Relaxed structures: CaSi on Si(110), with segregated Pt

The contact is strained to fit the semiconductor's face, in one or more orientations, and the learned potential PET-MAD chose the terminations. DFT then relaxed each cell, with the semiconductor's middle held.

A periodic cell with two interfaces (Ca12Pt2Si66), relaxed in r2SCAN:
80
Lattice="3.8464 5.4397 0 -3.8464 5.4397 0 -0.0359 -0.9412 39.6087" pbc="T T T"
Si -1.923 2.72 0
Si 1.923 2.72 0
Si 0 4.08 0
Si 0 9.519 0
Si 0 0 1.923
Si 0 5.44 1.923
Si -1.923 6.8 1.923
Si 1.923 6.8 1.923
Si -1.923 2.72 3.846
Si 1.923 2.72 3.846
Si 0 4.08 3.846
Si 0 9.519 3.846
Si -0.001 -0.006 5.769
Si -0.005 5.434 5.769
Si -1.926 6.799 5.766
Si 1.921 6.792 5.757
Si -1.929 2.71 7.667
Si 1.918 2.716 7.688
Si -0.007 4.072 7.69
Si -0.004 9.511 7.69
Si 0 -0.007 9.606
Si -0.016 5.432 9.606
Si -1.931 6.793 9.613
Si 1.915 6.774 9.564
Si -1.933 2.706 11.462
Si -0.003 4.06 11.529
Si -0.016 9.502 11.529
Si 1.915 2.686 11.567
Pt -1.944 6.457 13.222
Si 1.909 6.734 13.311
Si -0.109 -0.17 13.561
Si 0.074 5.277 13.556
Ca 0.086 2.658 14.865
Ca -0.121 8.093 14.865
Ca -1.941 5.421 16.04
Ca 1.905 5.499 16.015
Si -1.942 2.809 17.425
Si 1.904 2.807 17.384
Si -0.018 1.443 17.876
Si -0.019 6.884 17.883
Ca -0.017 4.221 19.268
Ca -0.022 9.664 19.272
Ca -1.939 7.062 20.316
Ca 1.901 7.065 20.32
Si -1.943 4.405 21.713
Si 1.904 4.403 21.706
Si -0.019 3.038 22.163
Si -0.019 8.48 22.205
Ca -0.019 0.428 23.549
Ca -0.019 5.79 23.576
Ca -2.046 3.196 24.728
Ca 2.006 3.199 24.727
Si -1.85 6.024 26.037
Si 1.812 6.017 26.041
Si -0.022 4.559 26.286
Pt -0.017 -0.602 26.371
Si -0.027 8.612 28.031
Si -0.026 3.15 28.138
Si -1.942 7.234 28.07
Si 1.89 7.235 28.07
Si -0.028 4.523 30.036
Si -1.96 5.865 29.995
Si 1.904 5.866 29.996
Si -0.028 9.943 29.988
Si -0.03 3.15 31.937
Si -1.955 7.226 31.913
Si 1.895 7.227 31.913
Si -0.03 8.583 31.917
Si -1.958 5.865 33.837
Si 1.893 5.866 33.836
Si -0.033 9.94 33.841
Si -0.032 4.506 33.85
Si -0.036 3.139 35.762
Si -1.959 7.218 35.762
Si 1.887 7.218 35.762
Si -0.036 8.578 35.762
Si -0.036 4.499 37.685
Si -1.959 5.858 37.685
Si 1.887 5.858 37.685
Si -0.036 9.938 37.685

A periodic cell with two interfaces (Ca20Pt2Si96), relaxed in r2SCAN:
118
Lattice="3.8464 5.4397 0 -7.6929 5.4397 0 0.7141 -0.208 39.2983" pbc="T T T"
Si -1.923 2.72 0
Si 1.923 2.72 0
Si -3.846 4.08 0
Si 0 4.08 0
Si -1.923 8.159 0
Si -3.846 9.519 0
Si -3.846 5.44 1.923
Si 0 5.44 1.923
Si 3.846 5.44 1.923
Si -5.77 6.8 1.923
Si -1.923 6.8 1.923
Si 1.923 6.8 1.923
Si -1.923 2.72 3.846
Si 1.923 2.72 3.846
Si -3.846 4.08 3.846
Si 0 4.08 3.846
Si -1.923 8.159 3.846
Si -3.846 9.519 3.846
Si -3.839 5.437 5.754
Si 3.843 5.416 5.814
Si -0.005 5.458 5.764
Si -5.772 6.785 5.758
Si -1.931 6.816 5.766
Si 1.936 6.799 5.782
Si -1.895 2.708 7.716
Si 1.894 2.722 7.655
Si -3.825 4.054 7.653
Si 0.008 4.101 7.681
Si -1.918 8.163 7.698
Si -3.871 9.512 7.798
Si -3.842 5.487 9.486
Si -5.806 6.756 9.519
Si 0.076 5.415 9.63
Si -1.868 6.763 9.582
Si -1.946 1.456 9.735
Si 3.793 5.422 9.796
Si -4.072 4.413 11.51
Si -1.793 8.133 11.469
Si -2.085 3.019 11.575
Si 0.081 4.022 11.558
Si -5.732 7.785 11.601
Si -3.813 9.302 11.756
Pt -5.604 5.838 13.128
Ca -0.831 1.033 13.297
Si 0.092 5.493 13.44
Ca -2.828 6.364 13.503
Ca -3.92 3.015 14.046
Ca 1.867 3.184 14.295
Si -2.973 9.504 14.26
Si -1.106 3.839 14.603
Si 3.452 4.955 16.211
Si -2.361 4.936 16.267
Ca -5.245 5.672 16.3
Ca 0.553 5.661 16.425
Ca -2.587 7.931 17.009
Ca -0.645 2.43 17.133
Si -3.587 3.173 17.287
Si 2.216 3.187 17.315
Si -4.805 4.191 19.11
Si 0.979 4.194 19.133
Ca -1.944 4.904 19.329
Ca 3.838 4.917 19.296
Ca -5.019 7.128 20.004
Ca 0.763 7.141 19.971
Si -0.223 2.415 20.19
Si -2.16 7.851 20.166
Si -1.444 3.43 22.015
Si -3.401 8.856 21.985
Ca -4.386 4.174 22.168
Ca 1.403 4.113 22.29
Ca -1.741 6.382 22.873
Ca 0.21 0.931 22.998
Si 1.172 7.107 23.034
Si -4.641 7.088 23.088
Si -0.088 8.201 24.698
Si 1.779 2.534 25.041
Ca -3.061 8.856 25.004
Ca -1.122 3.584 25.253
Ca 1.632 5.673 25.796
Si -1.286 6.546 25.857
Ca -4.21 5.567 26.004
Pt 0.561 0.76 26.173
Si -5.082 8.176 27.543
Si -2.962 3.576 27.725
Si -1.282 8.015 27.742
Si -3.162 9.692 27.698
Si -0.974 2.183 27.789
Si 0.591 3.905 27.83
Si -4.999 6.614 29.502
Si -3.106 5.14 29.565
Si 0.662 5.273 29.719
Si -1.281 6.62 29.669
Si -1.211 1.109 29.813
Si -6.94 5.28 29.781
Si -5.028 7.962 31.501
Si -1.228 2.541 31.646
Si -3.158 3.886 31.582
Si 0.712 3.871 31.601
Si -1.215 7.933 31.618
Si -3.1 9.312 31.643
Si -1.215 1.156 33.543
Si -6.976 5.248 33.541
Si -3.144 5.233 33.517
Si 0.723 5.216 33.533
Si -5.051 6.616 33.483
Si -1.203 6.574 33.534
Si -1.209 2.512 35.452
Si -3.132 3.872 35.452
Si 0.714 3.872 35.452
Si -5.056 7.952 35.452
Si -1.209 7.952 35.452
Si -3.132 9.311 35.452
Si -1.209 1.152 37.375
Si -6.979 5.232 37.375
Si -3.132 5.232 37.375
Si 0.714 5.232 37.375
Si -5.056 6.592 37.375
Si -1.209 6.592 37.375
